Relaxed structures from a DFT study of the reaction O-H* + TiCl4 → O-TiCl3* + HCl (first ligand exchange) on hydroxylated monoclinic ZrO2(-111), with 4.5 bridging OH per nm²

They can include metastable forms and reference structures, such as a clean host or a free molecule. Learned potentials proposed many of the starting structures, and made any amorphous part.

A slab (Cl3H11O78TiZr36), relaxed in r2SCAN+rVV10 with the first 45 atoms held:
129
Lattice="11.9703 0 0 -4.9808 11.1149 0 0 0 27.5" pbc="T T F"
H 0.136 2.003 6.001
H 6.455 5.707 6.001
H 0.808 9.414 6
H 7.439 2.71 6.131
H 1.79 6.416 6.131
H -3.862 10.115 6.135
O -0.314 2.757 6.399
O 6.005 6.461 6.4
O 0.357 10.167 6.4
O 7.946 3.331 6.665
O 2.297 7.037 6.664
O -3.355 10.739 6.665
O 10.665 0.424 7.316
O 5.014 4.129 7.315
O -0.636 7.834 7.316
O 4.15 0.677 7.63
O 8.146 0.699 7.563
Zr 9.684 2.355 7.648
O -1.501 4.382 7.631
O 2.496 4.404 7.561
Zr 4.033 6.059 7.648
O -3.154 8.109 7.562
O 4.819 8.087 7.63
Zr -1.617 9.764 7.648
Zr 3.741 2.632 8.046
Zr -1.91 6.337 8.046
Zr 4.411 10.042 8.046
Zr 6.226 0.108 8.101
Zr 0.575 3.813 8.1
Zr 6.894 7.518 8.101
O 1.75 2.014 8.175
O 8.07 5.719 8.178
O 2.42 9.424 8.178
Zr 0.501 0.4 8.405
Zr 6.821 4.106 8.405
Zr 1.17 7.811 8.405
O 5.89 2.14 8.743
O 0.24 5.845 8.743
O 6.559 9.55 8.743
O -0.659 2.231 9.026
O 5.661 5.936 9.027
O 0.01 9.641 9.027
O 8.57 3.07 9.241
O 2.919 6.775 9.241
O -2.731 10.48 9.24
O 3.789 2.988 9.992
O -1.849 6.718 9.99
O 4.465 10.419 9.979
O 6.669 0.199 10.316
O 1.034 3.884 10.328
O 7.358 7.604 10.318
O 0.253 0.314 10.544
O 6.562 4.021 10.542
O 0.905 7.724 10.546
Zr 5.56 2.037 10.845
Zr 6.223 9.439 10.835
Zr -0.095 5.739 10.869
O -1.401 4.169 11.021
O 4.92 7.877 11.03
O 4.248 0.461 11.072
Zr -0.279 2.332 11.174
Zr 6.039 6.042 11.168
Zr 2.965 7.257 11.25
Zr 0.395 9.742 11.18
Zr 8.622 3.562 11.255
Zr -2.673 10.957 11.279
O 9.735 1.739 11.395
O 4.084 5.426 11.391
O -1.56 9.138 11.44
Zr 8.423 0.172 11.567
Zr 2.773 3.861 11.588
Zr -2.854 7.547 11.584
O 1.786 1.838 11.924
O 8.104 5.583 11.889
O 2.458 9.288 11.854
O 7.3 2.003 12.105
O 1.657 5.697 12.096
O -4.006 9.403 12.11
O 4.553 2.913 12.44
O 5.229 10.366 12.403
O -1.114 6.59 12.465
O -0.233 2.789 13.198
O 6.076 6.46 13.189
O 0.435 10.176 13.222
O 8.981 3.653 13.391
O 3.334 7.357 13.377
O -2.354 11.006 13.537
O 8.094 0.042 13.656
O 2.426 3.751 13.678
O -3.159 7.475 13.695
Zr 7.818 5.479 14.031
Zr 2.21 9.157 14.006
Zr 1.503 1.776 14.065
O 0.895 7.576 14.182
Zr 7.798 2.092 14.317
O 6.594 3.882 14.319
Zr 2.069 5.781 14.314
Zr -3.664 9.441 14.265
Zr 4.578 3.296 14.378
Zr 5.218 10.659 14.353
O 0.262 0.147 14.46
Zr -1.062 6.951 14.472
O 6.377 8.834 14.518
O 0.128 5.174 14.716
O 5.838 1.518 14.787
O 9.823 1.512 14.773
Zr -1.361 3.553 14.785
O 4.163 5.23 14.774
Zr 4.935 7.241 14.768
Zr -0.529 11.097 14.822
O 3.316 1.783 15.093
O -2.358 5.46 15.112
O 3.981 9.175 15.133
O -1.69 8.987 15.19
O 6.702 6.333 15.742
O 1.201 9.993 15.657
O 0.371 2.63 15.755
O 8.689 3.127 16.032
O 2.933 6.841 15.986
H 7.199 6.895 16.349
H 0.245 1.994 16.466
H 8.249 3.871 16.459
H 2.433 7.516 16.46
H 1.502 10.186 16.547
O -0.976 10.824 16.878
Cl -3.974 9.375 16.968
Cl -0.344 7.268 17.12
Ti -1.62 9.273 17.165
Cl -1.745 9.17 19.409
